Relaxed crystal structures

PrTiGe (P4/nmm), relaxed in LDA:
{"group": "P4/nmm", "origin": 2, "cell": {"a": 4.067, "c": 7.707}, "sites": [["Pr", "2c", 0.25, 0.25, 0.3508], ["Ti", "2a", 0.75, 0.25, 0], ["Ge", "2c", 0.25, 0.25, 0.7783]]}
